Relaxed surfaces of MnSnO4 (I41md)

Miller indices refer to the conventional cell with roughly a = 6.5 Å, c = 6.1 Å. A slab's termination, or an adsorbate's site, needn't be the most stable one. Unless it was free, the lattice is the bulk crystal's, which may come from another functional.

A (100) slab (16 Mn, 64 O and 16 Sn atoms), relaxed in r2SCAN+U:
96
Lattice="8.9128 0 0 -0.5102 8.8979 0 0 0 26.5493" pbc="T T F"
O 5.347 0.938 7.035
O 0.636 5.387 7.035
O 7.704 3.43 7.159
O 2.993 7.879 7.159
O 7.969 0.768 8.082
O 5.023 3.549 8.079
O 3.258 5.217 8.082
O 0.311 7.998 8.079
O 3.045 1.38 8.252
Sn 6.572 2.239 8.309
O 1.202 3.12 8.264
Mn 8.627 4.408 8.333
O 7.246 5.829 8.252
Sn 1.861 6.688 8.309
O 5.403 7.569 8.264
Mn 3.915 8.857 8.333
Mn 3.138 3.32 8.417
Mn 7.339 7.769 8.417
Sn 1.035 1.093 8.462
Sn 5.236 5.542 8.462
O 5.479 1.086 9.552
O 0.767 5.535 9.552
O 7.647 3.383 9.669
O 2.936 7.832 9.669
O 0.988 1.048 10.431
O 5.189 5.497 10.431
O 3.247 3.437 10.487
O 7.449 7.886 10.487
O 3.515 0.801 11.587
Sn 5.53 1.141 11.58
Mn 7.642 3.374 11.622
O 0.597 3.559 11.586
O 7.716 5.25 11.587
Sn 0.818 5.59 11.58
Mn 2.931 7.823 11.622
O 4.799 8.008 11.586
Mn 0.022 0.023 11.705
O 7.565 1.432 11.656
Sn 2.119 2.246 11.723
O 5.706 3.19 11.658
Mn 4.224 4.472 11.705
O 2.853 5.881 11.656
Sn 6.32 6.695 11.723
O 0.995 7.639 11.658
O 1.004 1.067 12.934
O 5.205 5.516 12.934
O 3.236 3.427 12.995
O 7.438 7.876 12.995
O 5.46 1.067 13.615
O 7.693 3.427 13.555
O 0.749 5.516 13.615
O 2.981 7.876 13.555
Mn 4.479 0.023 14.845
Sn 6.575 2.246 14.826
Mn -0.233 4.472 14.845
Sn 1.864 6.695 14.826
O 3.108 1.432 14.894
O 1.25 3.19 14.892
Mn 3.186 3.374 14.927
O 7.31 5.881 14.894
O 5.451 7.639 14.892
Mn 7.387 7.823 14.927
O 7.971 0.801 14.963
Sn 1.073 1.141 14.969
O 5.054 3.559 14.964
O 3.26 5.25 14.963
Sn 5.275 5.59 14.969
O 0.342 8.008 14.964
O 5.445 1.048 16.118
O 7.704 3.437 16.062
O 0.733 5.497 16.118
O 2.992 7.886 16.062
O 3.191 3.383 16.88
O 7.392 7.832 16.88
O 1.022 1.086 16.997
O 5.224 5.535 16.997
Sn 5.491 1.093 18.088
Mn 7.594 3.32 18.132
Sn 0.779 5.542 18.088
Mn 2.883 7.769 18.132
Sn 2.116 2.239 18.24
Mn 4.171 4.408 18.216
Sn 6.317 6.688 18.24
Mn 8.372 8.857 18.216
O 7.501 1.38 18.297
O 5.658 3.12 18.286
O 2.79 5.829 18.297
O 0.947 7.569 18.286
O 3.513 0.768 18.468
O 0.566 3.549 18.471
O 7.714 5.217 18.468
O 4.768 7.998 18.471
O 3.248 3.43 19.39
O 7.449 7.879 19.39
O 0.891 0.938 19.514
O 5.092 5.387 19.514

A (310) slab (24 Mn, 96 O and 24 Sn atoms), relaxed in r2SCAN+U with the first 64 atoms held:
144
Lattice="10.6923 0 0 -3.5016 11.7267 0 0 0 27.1589" pbc="T T F"
O 0.94 3.38 11.236
O -0.81 9.244 11.236
O 1.804 0.635 11.25
O 0.053 6.499 11.25
O 6.743 0.321 11.451
O 5.803 3.428 11.498
O 4.992 6.184 11.451
O 4.052 9.291 11.498
Mn 2.517 2.321 11.639
Sn 1.638 5.276 11.64
Mn 0.766 8.185 11.639
Sn -0.113 11.139 11.64
O 9.86 1.446 11.781
O 9.02 4.194 11.826
O 8.109 7.31 11.781
O 7.269 10.057 11.826
O 4.04 1.306 12.028
O 3.26 4.07 12.043
O 2.289 7.17 12.028
O 1.509 9.934 12.043
Sn 5.895 1.756 12.663
Mn 5.024 4.667 12.663
Sn 4.145 7.62 12.663
Mn 3.274 10.53 12.663
O 7.695 2.394 13.299
O 6.831 5.14 13.285
O 5.944 8.258 13.299
O 5.08 11.003 13.285
O 1.941 2.08 13.499
O 1.001 5.187 13.546
O 0.191 7.944 13.499
O -0.75 11.051 13.546
Sn 9.28 1.172 13.688
Mn 8.407 4.081 13.687
Sn 7.529 7.035 13.688
Mn 6.657 9.944 13.687
O 5.058 3.206 13.829
O 3.307 9.069 13.829
O 5.969 0.09 13.874
O 4.218 5.953 13.874
O -0.762 3.066 14.076
O -1.542 5.83 14.091
O -2.512 8.929 14.076
O -3.293 11.693 14.091
Mn 1.974 0.562 14.711
Sn 1.094 3.516 14.712
Mn 0.223 6.426 14.711
Sn -0.657 9.379 14.712
O 3.78 1.036 15.333
O 2.893 4.154 15.347
O 2.03 6.899 15.333
O 1.143 10.017 15.347
O 7.832 3.839 15.547
O 6.081 9.703 15.547
O 8.643 1.083 15.594
O 6.892 6.946 15.594
Sn 4.478 2.931 15.736
Mn 3.606 5.84 15.735
Sn 2.727 8.794 15.736
Mn 1.855 11.703 15.735
O 1.168 1.849 15.922
O 0.257 4.965 15.878
O -0.583 7.713 15.922
O -1.494 10.828 15.878
O 9.74 3.106 6.991
O -1.703 5.762 7.043
O 7.989 8.969 6.991
O -3.454 11.625 7.043
O 4.698 0.062 7.305
O 2.947 5.926 7.305
O 3.899 2.633 7.436
O 2.148 8.497 7.436
Sn 0.511 1.798 7.533
Sn -1.24 7.661 7.533
Mn -0.371 4.685 7.646
Mn -2.122 10.548 7.646
O 1.299 3.701 7.663
O -0.451 9.565 7.663
O 2.217 0.642 7.9
O 0.467 6.505 7.9
Mn 3.914 1.221 8.528
Sn 3.093 4.113 8.523
Mn 2.163 7.085 8.528
Sn 1.342 9.977 8.523
O 5.001 4.79 8.867
O 3.251 10.653 8.867
O 5.837 1.688 9.02
O 4.086 7.551 9.02
O -0.063 1.7 9.446
O -0.799 4.449 9.426
O -1.814 7.564 9.446
O -2.55 10.312 9.426
Mn 7.364 0.629 9.542
Mn 5.614 6.492 9.542
Sn 6.418 3.528 9.608
Sn 4.667 9.392 9.608
O 7.204 5.388 9.733
O 2.276 5.525 9.722
O 5.454 11.251 9.733
O 0.526 11.388 9.722
O 3.149 2.487 9.826
O 1.398 8.35 9.826
O 8.115 2.412 9.88
O 6.364 8.275 9.88
Sn 0.013 0.006 10.619
Mn -0.842 2.924 10.628
Sn -1.738 5.869 10.619
Mn -2.593 8.787 10.628
O 6.101 1.726 16.116
O 4.351 7.59 16.116
O 5.104 4.833 16.182
O 3.353 10.697 16.182
Mn 7.776 2.364 16.774
Sn 6.96 5.273 16.763
Mn 6.025 8.227 16.774
Sn 5.209 11.137 16.763
O 3.825 2.787 17.644
O 9.592 2.825 17.579
O 3.007 5.665 17.57
O 2.074 8.651 17.644
O 7.842 8.688 17.579
O 1.256 11.528 17.57
O 10.406 0.02 17.72
Sn -0.377 4.708 17.737
O 8.655 5.883 17.72
Sn -2.127 10.572 17.737
Mn 0.505 1.768 17.847
Mn -1.245 7.631 17.847
O 7.005 3.569 17.855
O 5.254 9.432 17.855
O 7.755 0.956 17.989
O 6.004 6.819 17.989
O 1.184 3.535 18.393
O -0.567 9.398 18.393
O 1.938 0.632 18.516
O 0.187 6.495 18.516
Mn 2.925 4.062 18.825
Mn 1.174 9.926 18.825
Sn 3.869 1.166 18.88
Sn 2.118 7.03 18.88
O 3.343 2.778 20.011
O 2.548 5.401 19.973
O 1.593 8.641 20.011
O 0.797 11.265 19.973

A (110) slab (12 Mn, 48 O and 12 Sn atoms), relaxed in r2SCAN+U:
72
Lattice="5.5087 0 0 1.2888 10.177 0 0 0 27.5349" pbc="T T F"
O 4.109 0.726 7.061
O 0.47 3.553 7.132
O 1.999 5.815 7.06
O 3.869 8.642 7.132
Sn 4.514 2.49 7.997
Sn 2.404 7.578 7.997
Mn 0.754 5.052 8.108
Mn 4.153 10.14 8.108
O 2.734 1.809 8.737
O 6.133 6.898 8.737
O 4.508 4.378 8.915
O 2.398 9.467 8.915
O 5.575 1.667 9.468
O 1.816 4.434 9.479
O 3.466 6.756 9.468
O 5.215 9.523 9.479
Sn 1.726 2.527 10.321
Mn 3.456 5.081 10.317
Sn 5.125 7.616 10.321
Mn 1.346 10.169 10.317
O 1.591 0.669 11.137
O 4.99 5.757 11.137
O 3.367 3.374 11.222
O 1.257 8.463 11.222
O 4.439 0.844 11.75
O 0.502 3.228 11.758
O 2.329 5.933 11.75
O 3.9 8.317 11.758
Mn 4.487 2.55 12.624
Sn 0.68 5.076 12.621
Mn 2.377 7.639 12.624
Sn 4.078 10.165 12.621
O 2.901 1.85 13.51
O 4.542 4.227 13.468
O 6.3 6.938 13.51
O 2.432 9.316 13.468
O 5.656 1.85 14.022
O 3.546 6.938 14.022
O 1.788 4.228 14.068
O 5.187 9.317 14.068
Mn 1.733 2.551 14.909
Sn 3.435 5.078 14.914
Mn 5.131 7.64 14.909
Sn 1.325 10.166 14.914
O 1.686 0.846 15.785
O 3.252 3.229 15.777
O 5.085 5.934 15.785
O 1.142 8.318 15.777
O 0.605 3.377 16.312
O 4.003 8.466 16.312
O 4.345 0.672 16.396
O 2.235 5.761 16.396
Sn 4.475 2.529 17.215
Mn 0.699 5.082 17.214
Sn 2.365 7.618 17.215
Mn 4.098 10.171 17.214
O 2.818 1.668 18.068
O 4.568 4.436 18.056
O 6.216 6.756 18.068
O 2.458 9.524 18.056
O 1.753 4.38 18.614
O 5.151 9.468 18.614
O 5.485 1.812 18.799
O 3.375 6.901 18.799
Mn 3.504 5.055 19.426
Mn 1.394 10.143 19.426
Sn 1.756 2.492 19.538
Sn 5.155 7.581 19.538
O 3.219 3.556 20.403
O 1.109 8.645 20.403
O 1.351 0.728 20.474
O 4.75 5.817 20.474
